Relaxed point defects in CuAl3O6 (Pna21)

Each is one defect in a periodic cell, named by the atoms that it adds and removes. Nearby atoms may have rearranged, and its site needn't be the most stable one. Unless it was free, the lattice is the bulk crystal's, which may come from another functional.

One O vacancy (Al24Cu8O47, net moment 2 μB), relaxed in r2SCAN:
79
Lattice="4.9144 -8.3711 0 0 -16.7423 0 -9.8287 8.3711 -8.9518" pbc="T T T"
Al -9.101 -8.003 -8.9
Cu -8.966 -2.834 -8.915
O -4.708 -1.292 -8.014
O -7.285 -11.049 -7.806
O -7.551 -8.408 -7.837
O -7.494 -0.024 -7.788
O -4.9 -15.234 -7.711
O -5.063 -12.441 -7.714
O -4.732 -9.855 -7.68
O -4.819 -6.974 -7.706
O -7.323 -5.629 -7.744
O -5.191 -4.165 -7.699
O -7.259 -2.654 -7.713
O -7.334 2.832 -7.729
Al -6.506 -7.102 -7.256
Al -4.043 -13.795 -7.213
Al -4.089 -5.431 -7.222
Al -6.555 1.358 -7.22
Al -3.256 -9.717 -6.608
Al -3.306 -1.324 -6.517
Al -5.728 -11.166 -6.413
Al -5.843 -2.974 -6.383
O -1.671 -18.114 -5.666
O -4.167 -2.743 -5.708
O -1.579 -15.472 -5.459
O -4.036 -11.087 -5.473
O -1.727 -9.796 -5.54
O -4.151 -0.08 -5.463
O -4.091 -13.847 -5.434
O -1.728 -12.551 -5.371
O -1.63 -7.06 -5.447
O -4.033 -5.443 -5.422
O -1.677 -4.049 -5.37
O -4.062 -8.564 -5.299
Al -3.295 -3.842 -4.557
Al -0.872 -16.982 -4.499
Al -0.764 -8.567 -4.498
Cu -3.319 1.321 -4.471
Cu -0.829 -13.907 -4.434
Al -3.259 -12.46 -4.429
Cu -3.301 -7.013 -4.412
Cu -0.884 -5.523 -4.427
Al -3.333 -9.772 -4.024
O -0.099 -6.998 -3.371
O -0.063 -18.158 -3.312
O -0.086 -15.281 -3.311
O -2.561 -14.015 -3.314
O 0.179 -12.595 -3.285
O -2.547 -11.181 -3.283
O -0.059 -9.798 -3.281
O -2.313 -8.377 -3.349
O 0.144 -4.294 -3.253
O -2.518 -2.753 -3.26
O -2.313 0.074 -3.289
O -2.504 -5.716 -3.229
Al -0.83 -2.875 -2.751
Al -0.898 -11.248 -2.739
Al 1.589 -9.656 -2.739
Al -1.653 -7.115 -1.951
Al -1.605 -15.397 -1.948
Al 0.859 -13.875 -1.923
Al 0.848 -5.498 -1.894
O 1.627 -15.386 -1.15
O -0.801 -13.95 -1.152
O 1.658 -6.959 -1.166
O -0.8 -5.655 -1.155
O -0.847 -11.263 -0.959
O 1.609 -9.65 -0.954
O -0.847 -2.906 -0.974
O -0.745 0.09 -0.968
O 1.698 -12.647 -0.884
O -0.777 -8.321 -0.932
O 1.697 -4.246 -0.925
Al 3.31 -12.845 -0.053
Al 0.806 -8.113 -0.059
Al 3.267 -21.136 -0.033
Cu 3.274 -18.079 -0.013
Cu 3.359 -9.7 -0.008
Cu 0.913 -2.804 -0.036
